Relaxed point defects in GdZrCu4Si4 (P4/mmm)

Each is one defect in a periodic cell, named by the atoms that it adds and removes. Nearby atoms may have rearranged, and its site needn't be the most stable one. Unless it was free, the lattice is the bulk crystal's, which may come from another functional.

One interstitial S atom (Cu32Gd8SSi32Zr8), relaxed in r2SCAN with the lattice free:
81
Lattice="-7.7779 -7.7804 0 -7.7486 7.7511 0 3.8743 -3.8755 -10.1529" pbc="T T T"
Si -5.823 -5.842 -8.967
Si -1.936 -5.828 -8.972
Si -5.809 -1.954 -8.972
Si -1.934 -1.952 -8.969
Si 1.941 -1.949 -8.972
Si -5.808 1.924 -8.978
Si -1.931 1.924 -8.972
Si -9.697 -1.967 -7.971
Cu -5.846 -7.773 -7.583
Cu -7.753 -5.866 -7.582
Cu -3.892 -5.819 -7.582
Cu -5.799 -3.911 -7.583
Cu -1.928 -3.89 -7.597
Cu 0.003 -1.958 -7.595
Cu -3.871 -1.946 -7.595
Cu -5.781 0.008 -7.583
Cu -1.94 -0.014 -7.597
Cu -3.894 1.896 -7.582
Cu -7.723 1.951 -7.582
Cu -5.835 3.839 -7.583
Cu -4.137 -9.754 -7.397
Cu -1.912 -7.529 -7.398
Cu -9.733 -4.155 -7.398
Cu -7.509 -1.93 -7.397
Si -3.862 -3.88 -6.27
Si -0.006 -0.024 -6.27
Si -3.923 -7.743 -6.225
Si -7.723 -3.941 -6.225
Si -0.004 -3.882 -6.235
Si -3.864 -0.022 -6.235
Si -7.677 0.054 -6.183
Si -3.939 3.794 -6.183
Zr -5.823 -5.842 -5.067
Zr -9.697 -1.967 -5.095
Zr -1.934 -1.952 -5.141
Zr -5.796 -1.94 -5.08
Zr -9.67 1.936 -5.081
Zr -1.946 1.911 -5.081
Zr -5.821 5.787 -5.08
Zr -5.808 1.924 -5.021
Si -3.803 -3.822 -3.979
Si -0.065 -0.082 -3.979
Si -7.797 -3.867 -3.936
Si -11.597 -0.066 -3.936
Si -7.736 -0.005 -3.892
Si -3.879 -0.007 -3.927
Si -7.738 3.854 -3.927
Si -3.881 3.852 -3.892
Cu -8.011 -5.878 -2.765
Cu -5.787 -3.653 -2.764
Cu -13.608 -0.28 -2.764
Cu -11.383 1.945 -2.765
Cu -9.721 -3.898 -2.578
Cu -1.907 -3.867 -2.578
Cu -11.628 -1.99 -2.579
Cu -0.019 -1.979 -2.58
Cu -7.767 -1.943 -2.579
Cu -3.848 -1.925 -2.58
Cu -9.674 -0.035 -2.578
Cu -5.802 -0.014 -2.565
Cu -1.961 -0.037 -2.578
Cu -7.746 1.93 -2.566
Cu -3.871 1.917 -2.566
Cu -5.814 3.862 -2.565
Si -5.823 -5.842 -2.19
Si -9.697 -1.967 -1.195
Si -5.811 -1.952 -1.19
Si -1.934 -1.952 -1.183
Si -9.683 1.921 -1.19
Si -5.808 1.924 -1.192
Si -1.933 1.926 -1.19
Si -5.806 5.8 -1.19
Gd -11.638 -3.908 -0.004
Gd -7.732 -3.932 -0.004
Gd -15.49 -0.01 -0.004
Gd -11.662 -0.001 -0.004
Gd -7.756 -0.025 -0.004
Gd -3.869 -0.016 -0.004
S -13.571 1.909 -0.004
Gd -11.653 3.828 -0.004
Gd -7.747 3.863 -0.004
